Relaxed surfaces of Te5Sb (C2221)

Miller indices refer to the conventional cell with roughly a = 14.6 Å, b = 4.4 Å, c = 26.4 Å. A slab's termination, or an adsorbate's site, needn't be the most stable one. Unless it was free, the lattice is the bulk crystal's, which may come from another functional.

A (115) slab (16 Sb and 80 Te atoms), relaxed in r2SCAN+D4 with the first 38 atoms held:
96
Lattice="7.721 0 0 -1.4058 33.7415 0 0 0 28.3342" pbc="T T F"
Te 6.923 4.875 11.569
Te 1.919 21.717 11.605
Te 5.403 30.787 11.664
Sb 0.892 12.65 11.93
Te 0.855 0.419 12.092
Sb 0.546 16.83 12.204
Te 6.098 20.549 12.313
Sb 2.755 29.037 12.531
Te 4.517 25.067 12.73
Te 4.109 3.293 12.795
Te 2.675 8.12 12.828
Te 3.469 19.923 13.094
Te 1.968 24.04 13.266
Te 0.092 28.031 13.321
Sb 4.363 32.851 13.259
Te 6.874 6.994 13.484
Te 1.48 2.664 13.574
Te 5.46 15.969 13.733
Te 5.965 12.177 13.825
Te 1.857 31.398 13.756
Te 1.789 14.351 13.975
Te 2.291 10.553 14.074
Te 6.167 23.64 14.506
Te 4.325 6.689 14.601
Te 5.659 2.221 14.865
Te 0.656 19.063 14.901
Te 4.14 28.133 14.961
Sb -0.371 9.996 15.226
Te 5.907 31.507 15.389
Sb 7.004 14.176 15.5
Te 4.835 17.896 15.609
Sb 1.492 26.383 15.827
Te 3.254 22.413 16.026
Te 2.846 0.639 16.091
Te 1.412 5.466 16.124
Te 2.206 17.269 16.39
Sb 3.1 30.197 16.556
Te 5.611 4.34 16.78
Te 0.793 17.499 7.149
Te 0.173 21.353 7.156
Te 0.884 28.871 8.204
Te -1.162 33.452 8.255
Te 3.164 24.49 8.483
Te 1.166 7.276 8.692
Sb 1.909 15.352 8.714
Te 2.156 3.003 8.854
Sb 1.304 19.519 8.971
Te -0.379 23.313 8.981
Sb 4.221 31.746 9.241
Te 6.2 27.774 9.352
Te 5.427 5.785 9.461
Te 4.147 10.804 9.481
Te 4.732 22.627 9.723
Sb 7.151 1.682 9.962
Te 2.681 5.245 10.249
Te 0.62 9.502 10.179
Te 1.398 30.67 10.18
Te -0.451 14.846 10.288
Te 3.383 26.598 10.293
Te 6.626 18.644 10.354
Te 4.552 0.243 10.494
Te 3.044 17.003 10.644
Te 3.59 13.159 10.778
Te 5.71 9.305 11.254
Te -0.303 26.22 11.29
Te 6.472 25.372 16.682
Te 0.207 0.052 16.831
Te 4.219 13.402 16.912
Te 0.63 21.619 16.899
Te 4.823 9.508 17.032
Te 0.491 28.813 17.127
Te 1.173 7.942 17.33
Te 0.559 11.699 17.266
Te 3.068 4.069 17.895
Te 4.796 21.06 17.902
Te -0.581 16.432 18.178
Te 3.029 33.357 18.152
Te 2.745 25.667 18.324
Sb 6.49 7.2 18.677
Sb 5.884 11.285 18.849
Te 4.503 28.886 18.756
Te 3.646 15.243 18.889
Sb -0.082 24.094 19.004
Te 1.518 20.124 19.079
Te 0.051 2.931 19.346
Te 1.044 14.703 19.617
Te 0.306 31.11 19.555
Te -0.727 18.756 19.747
Sb 1.411 27.899 19.662
Te 5.209 22.822 19.953
Te 4.239 1.66 20.054
Te 5.37 31.082 20.159
Te -0.948 26.395 20.376
Te 0.047 5.416 20.612
Te 6.848 9.135 20.603
Te 1.662 1.43 20.995

A (113) slab (12 Sb and 60 Te atoms), relaxed in r2SCAN+D4 with the first 35 atoms held:
72
Lattice="7.721 0 0 3.7891 29.1882 0 0 0 28.6541" pbc="T T F"
Te 5.287 22.139 11.635
Te 9.712 19.119 11.729
Te 1.412 4.472 11.842
Te 4.702 8.65 11.897
Te 3.572 14.624 12.344
Te 1.028 7.124 12.507
Te 7.163 18.24 12.483
Te 5.611 3.524 12.736
Te 3.381 25.993 12.865
Te 6.635 28.951 12.9
Sb 5.741 10.976 13.077
Te 8.664 14.19 13.246
Te 9.335 22.61 13.21
Sb 6.087 6.842 13.754
Te 3.641 18.129 13.782
Te 4.006 28.514 13.801
Te 3.062 3.48 13.893
Sb 8.295 24.98 14.298
Sb 6.687 21.1 14.45
Te 2.934 10.483 14.761
Te 5.789 23.678 15.11
Te 5.851 13.76 15.201
Te 8.186 28.375 15.159
Te 6.984 8.961 15.363
Te 4.024 20.299 15.446
Te 8.449 17.278 15.54
Te 7.87 2.632 15.653
Te 3.439 6.809 15.707
Te 2.309 12.783 16.154
Te 7.486 5.283 16.318
Te 5.899 16.399 16.294
Te 4.348 1.683 16.546
Te 9.839 24.152 16.676
Te 5.372 27.11 16.711
Te 8.072 20.769 17.02
Te 5.25 14.167 7.073
Te 8.327 17.428 7.599
Te 5.701 10.399 8.094
Te 3.274 20.813 8.103
Te 4.736 16.475 8.449
Te 8.439 19.975 8.731
Te 4.678 27.679 9.123
Te 3.991 1.425 9.164
Sb 6.439 12.804 9.242
Te 10.492 24.455 9.244
Te 2.151 16.014 9.373
Te 1.372 1.124 9.895
Sb 6.964 8.66 10.056
Te 4.914 19.854 10.118
Sb 9.942 26.9 10.422
Sb 8.249 23.134 10.581
Te 4.084 12.327 10.834
Te 5.588 1.032 11.392
Te 8.193 10.725 11.427
Te 7.092 15.6 11.432
Te 7.068 25.471 11.437
Te 7.442 12.361 16.969
Sb 4.622 8.884 17.085
Te 2.301 16.25 17.608
Te 10.463 26.68 17.605
Te 1.799 1.692 17.692
Sb 5.113 4.848 17.828
Sb 6.853 23.168 17.792
Sb 5.108 19.334 17.961
Te 4.533 21.847 18.943
Te 6.838 26.606 19.029
Te 5.617 7.179 19.226
Te 2.722 18.417 19.204
Te 6.504 0.89 19.388
Te 6.462 3.599 20.06
Te 6.751 29.051 20.335
Te 4.198 29.105 21.373

A (201) slab (8 Sb and 40 Te atoms), relaxed in r2SCAN+D4 with the first 30 atoms held:
48
Lattice="4.4163 0 0 2.2082 27.304 0 0 0 33.2502" pbc="T T F"
Te 4.296 8.951 12.247
Te 0.302 2.123 12.649
Sb 1.653 16.184 13.038
Sb 3.861 19.76 13.091
Te 4.718 6.517 13.479
Te 6.505 26.993 13.882
Te 2.293 12.964 14.262
Te 4.109 17.523 14.77
Te 2.328 23.352 14.906
Te 2.123 10.22 15.034
Te 1.906 20.632 15.125
Te 2.515 4.05 15.404
Sb 2.763 6.834 15.67
Te 2.585 0.292 16.031
Te 4.039 13.99 16.195
Te 4.039 23.959 17.055
Te 4.793 10.353 17.219
Sb 0.555 3.811 17.58
Te 4.724 6.595 17.846
Te 1.906 17.316 18.125
Te 4.331 0.425 18.216
Te 2.328 14.597 18.344
Te 4.109 20.425 18.48
Te 2.293 24.985 18.988
Te 2.088 10.956 19.369
Te 2.51 4.128 19.771
Sb 3.861 18.189 20.16
Sb 6.069 21.765 20.212
Te 2.51 8.522 20.601
Te 2.088 1.694 21.003
Te 4.511 10.934 7.258
Te 4.311 8.24 7.919
Te 0.323 2.078 8.318
Sb 0.501 4.763 8.888
Te 1.839 11.94 9.175
Te 2.568 8.292 10.119
Sb 2.726 1.715 10.512
Te 2.54 4.535 10.802
Te 4.121 15.279 11.006
Te 4.53 12.562 11.294
Te 1.927 18.394 11.351
Te 1.933 19.562 21.896
Te 4.602 25.387 21.978
Te 4.124 22.676 22.238
Te 0.381 2.336 23.127
Te 6.311 25.972 24.116
Te 2.136 2.395 25.267
Te 4.563 27.026 25.993

A (203) slab (8 Sb and 40 Te atoms), relaxed in r2SCAN+D4 with the first 24 atoms held:
48
Lattice="4.4163 0 0 2.2082 34.4008 0 0 0 28.7235" pbc="T T F"
Te 4.109 17.149 11.703
Sb 4.971 31.28 12.111
Te 2.585 27.435 12.158
Te 4.039 10.345 12.288
Te 1.906 14.172 12.668
Sb 1.653 19.085 12.726
Te 2.123 6.432 12.793
Te 0.302 2.418 12.91
Te 4.536 23.107 12.891
Te 2.328 11.787 13.993
Te 2.51 32.476 13.974
Te 4.331 28.461 14.091
Sb 3.861 15.809 14.158
Te 4.114 20.722 14.216
Te 1.831 24.549 14.596
Te 4.793 7.458 14.726
Sb 2.763 3.614 14.773
Te 1.901 17.745 15.181
Te 2.515 0.969 15.683
Te 4.502 26.283 15.931
Te 2.088 30.77 16.103
Te 2.088 8.897 16.433
Te 4.502 13.384 16.606
Te 0.307 4.297 16.853
Te 4.664 31.775 7.261
Te 0.285 0.874 7.574
Sb 2.48 32.729 8.907
Te 2.922 2.374 9.06
Te 2.506 30 10.363
Te 4.608 4.007 10.678
Te 4.379 25.993 10.718
Te 2.336 8.569 11.022
Te 4.71 33.801 10.989
Te 1.864 21.942 17.325
Te 1.967 15.035 17.784
Te 4.774 32.171 17.836
Sb 0.402 1.694 17.85
Te 4.106 18.902 18.173
Sb 3.788 23.87 18.423
Te 2.424 27.837 18.495
Te 4.566 16.556 19.488
Te 2.54 2.211 19.711
Sb 1.605 20.507 19.698
Te 6.489 33.082 19.839
Te 1.879 25.523 19.903
Te 4.161 29.217 20.213
Te 4.125 22.469 20.802
Te 2.383 30.89 21.528

A (203) slab (8 Sb and 40 Te atoms), relaxed in r2SCAN+D4 with the first 24 atoms held:
48
Lattice="4.4163 0 0 2.2082 34.4008 0 0 0 28.7235" pbc="T T F"
Te 4.109 17.149 11.703
Sb 4.971 31.28 12.111
Te 2.585 27.435 12.158
Te 4.039 10.345 12.288
Te 1.906 14.172 12.668
Sb 1.653 19.085 12.726
Te 2.123 6.432 12.793
Te 0.302 2.418 12.91
Te 4.536 23.107 12.891
Te 2.328 11.787 13.993
Te 2.51 32.476 13.974
Te 4.331 28.461 14.091
Sb 3.861 15.809 14.158
Te 4.114 20.722 14.216
Te 1.831 24.549 14.596
Te 4.793 7.458 14.726
Sb 2.763 3.614 14.773
Te 1.901 17.745 15.181
Te 2.515 0.969 15.683
Te 4.502 26.283 15.931
Te 2.088 30.77 16.103
Te 2.088 8.897 16.433
Te 4.502 13.384 16.606
Te 0.307 4.297 16.853
Te 4.624 31.859 7.256
Te 0.241 0.904 7.61
Sb 2.447 32.749 8.941
Te 2.862 2.392 9.092
Te 2.516 30.039 10.351
Te 4.569 4.025 10.692
Te 4.378 26 10.714
Te 2.332 8.57 11.022
Te 4.682 33.817 11.028
Te 1.892 21.945 17.339
Te 1.988 15.035 17.778
Te 4.766 32.193 17.816
Sb 0.407 1.693 17.862
Te 4.137 18.911 18.191
Sb 3.839 23.867 18.427
Te 2.41 27.83 18.486
Te 4.567 16.545 19.483
Te 2.537 2.254 19.711
Sb 1.652 20.509 19.715
Te 6.491 33.11 19.811
Te 1.909 25.513 19.906
Te 4.156 29.228 20.185
Te 4.157 22.473 20.814
Te 2.383 30.912 21.494

A (205) slab (12 Sb and 60 Te atoms), relaxed in r2SCAN+D4 with the first 27 atoms held:
72
Lattice="4.4163 0 0 2.2082 45.3787 0 0 0 27.3145" pbc="T T F"
Te 0.307 5.064 11.425
Te 2.123 15.666 11.549
Te 2.123 43.355 11.604
Te 2.515 8.579 11.729
Te 2.328 37.87 11.776
Te 1.901 31.805 12.11
Sb 3.861 33.934 12.618
Te 4.718 11.807 12.663
Te 2.088 0.714 12.978
Te 4.039 39.692 13.068
Te 4.793 17.141 13.166
Sb 2.763 6.244 13.269
Te 4.502 23.348 13.51
Te 1.906 35.891 13.654
Te 4.114 29.162 13.785
Te 2.293 41.704 13.929
Sb 2.763 13.43 14.17
Te 0.377 2.533 14.273
Te 1.831 25.361 14.371
Te 2.088 18.96 14.461
Te 4.718 7.866 14.776
Sb 1.653 31.118 14.821
Te 4.109 33.248 15.329
Te 2.515 11.095 15.71
Te 4.536 27.182 15.663
Te 2.123 4.008 15.889
Te 4.724 14.61 16.014
Te 3.048 0.259 6.773
Te 4.31 2.572 7.638
Te 4.214 25.73 7.883
Te 4.273 31.588 7.87
Te 1.852 5.912 7.971
Te 4.523 9.223 7.95
Sb 1.836 27.777 8.562
Sb 1.178 0.432 8.95
Te 1.639 33.516 9.038
Te 2.774 11.032 9.061
Te 2.145 39.852 9.14
Te 2.281 17.4 9.34
Te 2.015 23.012 9.505
Sb 3.823 7.02 9.599
Te 4.24 29.65 9.787
Te 4.235 35.432 9.885
Te 4.827 41.738 10.017
Te 4.486 12.981 10.188
Te 3.944 19.39 10.256
Te 2.943 1.948 10.606
Sb 4.159 24.848 10.598
Te 1.983 26.943 11.249
Te 2.246 21.205 11.613
Te 4.543 43.968 16.044
Te 4.206 21.304 16.083
Te 3.995 38.058 16.349
Te 2.095 17.808 17.047
Sb 5.935 40.177 17.019
Te 4.496 6.681 17.247
Te 4.056 0.399 17.326
Te 2.035 29.666 17.523
Te 2.166 23.134 17.567
Sb 3.874 12.632 17.846
Te 1.824 35.322 17.821
Te 4.012 42.133 18.047
Sb 4.232 19.468 18.137
Te 2.326 2.389 18.167
Te 2.771 8.618 18.38
Te 4.279 24.879 18.36
Te 3.855 31.533 18.467
Sb 3.756 37.187 18.992
Te 1.896 13.799 19.394
Te 4.514 10.413 19.504
Te 6.257 39.326 19.646
Te 2.076 33.384 19.731

A (205) slab (12 Sb and 60 Te atoms), relaxed in r2SCAN+D4 with the first 27 atoms held:
72
Lattice="4.4163 0 0 2.2082 45.3787 0 0 0 27.3145" pbc="T T F"
Te 0.307 5.064 11.425
Te 2.123 15.666 11.549
Te 2.123 43.355 11.604
Te 2.515 8.579 11.729
Te 2.328 37.87 11.776
Te 1.901 31.805 12.11
Sb 3.861 33.934 12.618
Te 4.718 11.807 12.663
Te 2.088 0.714 12.978
Te 4.039 39.692 13.068
Te 4.793 17.141 13.166
Sb 2.763 6.244 13.269
Te 4.502 23.348 13.51
Te 1.906 35.891 13.654
Te 4.114 29.162 13.785
Te 2.293 41.704 13.929
Sb 2.763 13.43 14.17
Te 0.377 2.533 14.273
Te 1.831 25.361 14.371
Te 2.088 18.96 14.461
Te 4.718 7.866 14.776
Sb 1.653 31.118 14.821
Te 4.109 33.248 15.329
Te 2.515 11.095 15.71
Te 4.536 27.182 15.663
Te 2.123 4.008 15.889
Te 4.724 14.61 16.014
Te 3.045 0.179 6.807
Te 4.299 2.511 7.623
Te 4.281 31.597 7.832
Te 4.523 9.232 7.949
Te 4.214 25.711 7.87
Te 1.857 5.915 7.974
Sb 1.83 27.777 8.532
Sb 1.168 0.396 8.977
Te 1.668 33.518 9.005
Te 2.772 11.037 9.06
Te 2.172 39.89 9.121
Te 2.275 17.39 9.335
Te 2.02 23.014 9.499
Sb 3.832 7.023 9.596
Te 4.23 29.642 9.735
Te 4.235 35.41 9.852
Te 4.81 41.745 10.002
Te 4.487 12.985 10.19
Te 3.938 19.385 10.25
Te 2.937 1.94 10.6
Sb 4.154 24.851 10.583
Te 1.99 26.946 11.217
Te 2.227 21.195 11.598
Te 4.208 21.328 16.08
Te 4.531 43.962 16.056
Te 4.017 38.05 16.355
Sb 5.975 40.16 17.021
Te 2.079 17.823 17.057
Te 4.499 6.681 17.247
Te 4.046 0.397 17.329
Te 2.148 23.132 17.586
Te 2.025 29.662 17.564
Sb 3.883 12.629 17.85
Te 1.848 35.313 17.836
Sb 4.218 19.49 18.141
Te 4.035 42.111 18.052
Te 2.317 2.391 18.168
Te 2.772 8.616 18.382
Te 4.267 24.855 18.403
Te 3.873 31.512 18.492
Sb 3.797 37.174 18.999
Te 1.901 13.792 19.401
Te 4.519 10.406 19.508
Te 2.079 33.374 19.747
Te 6.28 39.313 19.65

A (315) slab (16 Sb and 80 Te atoms), relaxed in r2SCAN+D4 with the first 54 atoms held:
96
Lattice="9.9309 0 0 4.799 31.0065 0 0 0 30.1073" pbc="T T F"
Te 9.125 25.436 11.687
Te 6.682 20.785 11.995
Te 9.487 20.67 12.176
Te 2.897 9.577 12.258
Te 3.381 15.948 12.584
Te 3.307 20.88 12.718
Te 6.291 5.299 12.841
Te 10.042 4.72 12.889
Te 2.916 4.608 13.072
Te 2.787 12.199 13.115
Sb 10.491 16.587 13.109
Te 12.703 27.632 13.227
Sb 9.778 12.448 13.261
Sb 5.712 27.873 13.386
Te 8.863 28.82 13.418
Te 7.215 16.635 13.575
Te 9.647 23.971 14.031
Te 5.124 30.539 14.042
Te 6.627 12.89 14.099
Te 13.352 23.364 14.123
Te 6.422 0.724 14.227
Sb 3.145 0.284 14.387
Te 6.177 7.649 14.462
Te 6.179 23.69 14.476
Te 3.419 8.109 14.601
Te 3.736 19.039 14.784
Te 9.882 7.831 15.047
Te 6.541 18.924 14.965
Te 10.366 14.203 15.373
Te 10.292 19.134 15.507
Te 3.345 3.554 15.63
Te 7.096 2.974 15.678
Te 9.901 2.862 15.861
Te 9.771 10.453 15.904
Sb 7.545 14.841 15.898
Te 9.757 25.887 16.016
Sb 6.832 10.702 16.05
Sb 12.697 26.127 16.175
Te 5.917 27.074 16.207
Te 4.269 14.89 16.364
Te 6.701 22.225 16.82
Te 12.109 28.794 16.831
Te 3.681 11.145 16.888
Te 10.406 21.618 16.912
Te 8.275 29.985 17.016
Sb 4.998 29.545 17.176
Te 3.231 5.903 17.25
Te 13.164 21.944 17.265
Te 10.404 6.363 17.389
Te 10.721 17.294 17.573
Te 6.936 6.085 17.836
Te 3.595 17.178 17.753
Te 7.42 12.457 18.162
Te 0.399 1.808 18.419
Te 9.069 24.497 7.251
Te 12.997 20.191 7.966
Te 2.677 16.358 8.464
Te 9.287 26.818 8.697
Te 5.252 27.655 8.662
Te 9.631 22.59 9.137
Te 12.386 26.919 9.063
Te 12.415 22.534 9.253
Te 6.254 22.623 9.981
Sb 2.995 18.476 10.196
Sb 2.547 14.293 10.498
Te 11.758 30.621 10.519
Te 5.575 29.495 10.592
Te 10.057 18.404 10.687
Sb 8.964 29.838 10.71
Te 9.683 14.667 11.177
Te 3.304 1.352 11.444
Te 6.372 25.054 11.382
Te 9.431 2.373 11.515
Te 12.687 25.491 11.46
Sb 6.529 2.127 11.739
Te 4.244 1.266 18.382
Te 7.245 1.261 18.522
Sb 9.662 24.549 18.598
Te 7.032 8.728 18.663
Sb 4.61 12.849 18.836
Te 6.853 24.109 18.786
Te 12.895 25.417 19.025
Sb 4.205 8.793 19.094
Te 9.118 27.096 19.606
Sb 11.853 27.942 19.628
Te 5.305 28.36 19.875
Te 10.22 4.165 20.05
Te 7.509 4.701 20.181
Te 4.014 4.536 20.748
Te 8.808 30.81 20.916
Te 4.36 10.802 20.958
Te 7.398 0.213 21.183
Te 6.089 30.659 21.18
Te 4.238 7.194 21.539
Te 7.373 2.508 22.76
Te 4.768 3.255 23.064

A (315) slab (16 Sb and 80 Te atoms), relaxed in r2SCAN+D4 with the first 54 atoms held:
96
Lattice="9.9309 0 0 4.799 31.0065 0 0 0 30.1073" pbc="T T F"
Te 9.125 25.436 11.687
Te 6.682 20.785 11.995
Te 9.487 20.67 12.176
Te 2.897 9.577 12.258
Te 3.381 15.948 12.584
Te 3.307 20.88 12.718
Te 6.291 5.299 12.841
Te 10.042 4.72 12.889
Te 2.916 4.608 13.072
Te 2.787 12.199 13.115
Sb 10.491 16.587 13.109
Te 12.703 27.632 13.227
Sb 9.778 12.448 13.261
Sb 5.712 27.873 13.386
Te 8.863 28.82 13.418
Te 7.215 16.635 13.575
Te 9.647 23.971 14.031
Te 5.124 30.539 14.042
Te 6.627 12.89 14.099
Te 13.352 23.364 14.123
Te 6.422 0.724 14.227
Sb 3.145 0.284 14.387
Te 6.177 7.649 14.462
Te 6.179 23.69 14.476
Te 3.419 8.109 14.601
Te 3.736 19.039 14.784
Te 9.882 7.831 15.047
Te 6.541 18.924 14.965
Te 10.366 14.203 15.373
Te 10.292 19.134 15.507
Te 3.345 3.554 15.63
Te 7.096 2.974 15.678
Te 9.901 2.862 15.861
Te 9.771 10.453 15.904
Sb 7.545 14.841 15.898
Te 9.757 25.887 16.016
Sb 6.832 10.702 16.05
Sb 12.697 26.127 16.175
Te 5.917 27.074 16.207
Te 4.269 14.89 16.364
Te 6.701 22.225 16.82
Te 12.109 28.794 16.831
Te 3.681 11.145 16.888
Te 10.406 21.618 16.912
Te 8.275 29.985 17.016
Sb 4.998 29.545 17.176
Te 3.231 5.903 17.25
Te 13.164 21.944 17.265
Te 10.404 6.363 17.389
Te 10.721 17.294 17.573
Te 6.936 6.085 17.836
Te 3.595 17.178 17.753
Te 7.42 12.457 18.162
Te 0.399 1.808 18.419
Te 9.079 24.491 7.259
Te 13 20.198 7.965
Te 2.672 16.357 8.46
Te 9.245 26.81 8.729
Te 5.295 27.593 8.685
Te 12.372 26.975 9.044
Te 9.632 22.585 9.144
Te 12.415 22.527 9.278
Te 6.256 22.626 9.987
Sb 2.998 18.478 10.189
Sb 2.546 14.297 10.495
Te 11.75 30.63 10.513
Te 5.604 29.459 10.599
Te 10.06 18.405 10.687
Sb 8.952 29.833 10.705
Te 9.682 14.666 11.177
Te 6.368 25.051 11.399
Te 12.665 25.531 11.414
Te 3.308 1.355 11.45
Te 9.415 2.383 11.514
Sb 6.51 2.123 11.738
Te 4.241 1.265 18.385
Te 7.246 1.263 18.529
Sb 9.658 24.551 18.6
Te 7.031 8.729 18.661
Sb 4.611 12.85 18.836
Te 6.851 24.11 18.787
Te 12.895 25.424 19.03
Sb 4.203 8.796 19.09
Te 9.114 27.097 19.608
Sb 11.846 27.945 19.629
Te 5.302 28.367 19.879
Te 10.226 4.168 20.047
Te 7.516 4.705 20.183
Te 4.016 4.543 20.753
Te 8.791 30.834 20.918
Te 4.355 10.802 20.957
Te 7.392 0.227 21.188
Te 6.072 30.674 21.178
Te 4.243 7.2 21.538
Te 7.379 2.526 22.76
Te 4.778 3.279 23.077

A (100) slab (8 Sb and 40 Te atoms), relaxed in r2SCAN+D4 with the first 16 atoms held:
48
Lattice="4.4163 0 0 0 26.2826 0 0 0 28.1407" pbc="T T F"
Te 0.307 7.465 11.892
Te 4.109 18.818 11.892
Te 0.377 11.252 12.306
Te 4.039 15.031 12.306
Te 2.51 4.568 13.076
Te 1.906 21.714 13.076
Te 2.088 1.891 13.602
Te 2.328 24.391 13.602
Te 2.088 11.25 14.539
Te 2.328 15.032 14.539
Te 2.51 8.573 15.065
Te 1.906 17.709 15.065
Te 0.377 1.889 15.835
Te 4.039 24.393 15.835
Te 0.307 5.677 16.249
Te 4.109 20.606 16.249
Te 0.274 8.433 7.585
Te 4.142 17.849 7.585
Te 0.649 11.125 7.953
Te 3.767 15.158 7.953
Te 2.564 1.283 8.416
Te 1.852 24.999 8.416
Te 2.55 5.249 8.777
Te 1.867 21.033 8.777
Sb 2.684 7.961 9.724
Sb 1.733 18.322 9.724
Te 2.332 11.202 10.196
Te 2.084 15.08 10.196
Te 4.138 1.317 10.85
Sb 0.544 4.823 10.891
Sb 3.873 21.46 10.891
Te 0.278 24.965 10.85
Sb 0.544 8.319 17.25
Te 4.138 11.824 17.291
Te 0.278 14.459 17.291
Sb 3.873 17.964 17.25
Te 2.332 1.939 17.945
Te 2.084 24.344 17.945
Sb 2.684 5.18 18.417
Sb 1.733 21.102 18.417
Te 2.55 7.892 19.364
Te 1.867 18.39 19.364
Te 2.564 11.858 19.725
Te 1.852 14.425 19.725
Te 0.649 2.016 20.188
Te 3.767 24.266 20.188
Te 0.274 4.708 20.556
Te 4.142 21.575 20.556

A (205) slab (12 Sb and 60 Te atoms), relaxed in r2SCAN+D4 with the first 28 atoms held:
72
Lattice="4.4163 0 0 2.2082 45.3787 0 0 0 27.4389" pbc="T T F"
Te 4.724 44.411 11.425
Te 4.331 9.635 11.549
Te 4.331 37.324 11.604
Te 0.307 2.547 11.729
Te 4.536 31.839 11.776
Te 4.109 25.773 12.11
Sb 1.653 27.903 12.618
Te 2.51 5.776 12.663
Te 2.088 40.061 12.978
Te 1.831 33.66 13.068
Te 2.585 11.11 13.166
Sb 0.555 0.213 13.269
Te 2.293 17.317 13.51
Te 4.114 29.859 13.654
Te 1.906 23.13 13.785
Te 4.502 35.673 13.929
Sb 0.555 7.398 14.17
Te 4.793 41.88 14.273
Te 4.039 19.33 14.371
Te 4.296 12.929 14.461
Te 2.51 1.835 14.776
Sb 3.861 25.087 14.821
Te 1.901 27.217 15.329
Te 0.307 5.064 15.71
Te 2.328 21.151 15.663
Te 2.123 15.666 15.835
Te 2.123 43.355 15.889
Te 2.515 8.579 16.014
Te 4.097 40.919 7.352
Te 2.097 25.679 7.741
Te 1.876 19.731 7.806
Te 2.328 3.205 7.943
Te 6.301 45.223 8.028
Sb 3.802 21.863 8.467
Sb 6.336 39.471 8.516
Te 3.873 27.546 8.995
Te 0.579 5.002 9.058
Te 4.373 33.789 9.126
Te 4.53 11.253 9.266
Te 4.047 16.916 9.392
Sb 1.655 0.989 9.59
Te 1.864 23.732 9.641
Te 2.056 29.429 9.911
Te 2.645 35.668 10.027
Te 1.848 13.244 10.092
Te 2.29 6.952 10.189
Sb 1.56 18.865 10.43
Te 2.918 41.116 10.532
Te 4.026 20.981 11.107
Te 4.556 15.061 11.379
Te 2.347 37.929 16.06
Te 1.818 32.009 16.332
Te 0.71 11.874 16.907
Sb 3.769 34.125 17.009
Te 2.29 0.659 17.25
Te 4.056 39.746 17.347
Te 4.854 17.322 17.412
Te 4.264 23.561 17.528
Sb 1.655 6.622 17.849
Te 4.072 29.258 17.798
Te 1.839 36.074 18.047
Te 2.322 41.737 18.173
Te 2.165 19.201 18.313
Te 0.579 2.609 18.381
Te 1.665 25.444 18.444
Sb 4.128 13.519 18.923
Sb 1.594 31.127 18.972
Te 4.092 7.767 19.41
Te 2.328 4.406 19.495
Te 4.084 33.259 19.633
Te 4.306 27.311 19.698
Te 1.888 12.071 20.087

A (205) slab (12 Sb and 60 Te atoms), relaxed in r2SCAN+D4 with the first 28 atoms held:
72
Lattice="4.4163 0 0 2.2082 45.3787 0 0 0 27.4389" pbc="T T F"
Te 4.724 44.411 11.425
Te 4.331 9.635 11.549
Te 4.331 37.324 11.604
Te 0.307 2.547 11.729
Te 4.536 31.839 11.776
Te 4.109 25.773 12.11
Sb 1.653 27.903 12.618
Te 2.51 5.776 12.663
Te 2.088 40.061 12.978
Te 1.831 33.66 13.068
Te 2.585 11.11 13.166
Sb 0.555 0.213 13.269
Te 2.293 17.317 13.51
Te 4.114 29.859 13.654
Te 1.906 23.13 13.785
Te 4.502 35.673 13.929
Sb 0.555 7.398 14.17
Te 4.793 41.88 14.273
Te 4.039 19.33 14.371
Te 4.296 12.929 14.461
Te 2.51 1.835 14.776
Sb 3.861 25.087 14.821
Te 1.901 27.217 15.329
Te 0.307 5.064 15.71
Te 2.328 21.151 15.663
Te 2.123 15.666 15.835
Te 2.123 43.355 15.889
Te 2.515 8.579 16.014
Te 4.069 40.815 7.331
Te 2.102 25.684 7.713
Te 1.877 19.728 7.798
Te 2.339 3.207 7.948
Te 6.307 45.233 8.029
Sb 3.807 21.868 8.449
Sb 6.312 39.406 8.546
Te 3.893 27.552 8.966
Te 0.587 5.007 9.057
Te 4.388 33.813 9.114
Te 4.522 11.25 9.267
Te 4.043 16.929 9.382
Sb 1.663 0.993 9.592
Te 1.861 23.733 9.61
Te 2.047 29.415 9.877
Te 2.637 35.669 10.018
Te 1.836 13.247 10.092
Te 2.301 6.954 10.189
Sb 1.563 18.876 10.425
Te 2.899 41.098 10.522
Te 4.026 20.988 11.091
Te 4.537 15.067 11.365
Te 2.329 37.923 16.074
Te 1.818 32.002 16.348
Te 0.691 11.892 16.917
Sb 3.771 34.114 17.014
Te 2.301 0.657 17.25
Te 4.044 39.743 17.347
Te 4.846 17.321 17.421
Te 4.255 23.575 17.562
Sb 1.663 6.618 17.847
Te 4.069 29.257 17.829
Te 1.835 36.061 18.057
Te 2.314 41.74 18.172
Te 2.18 19.177 18.325
Te 0.587 2.604 18.382
Te 1.685 25.438 18.473
Sb 4.104 13.583 18.893
Sb 1.599 31.122 18.99
Te 4.099 7.757 19.41
Te 2.339 4.404 19.491
Te 4.086 33.262 19.641
Te 4.31 27.306 19.726
Te 1.861 12.175 20.108
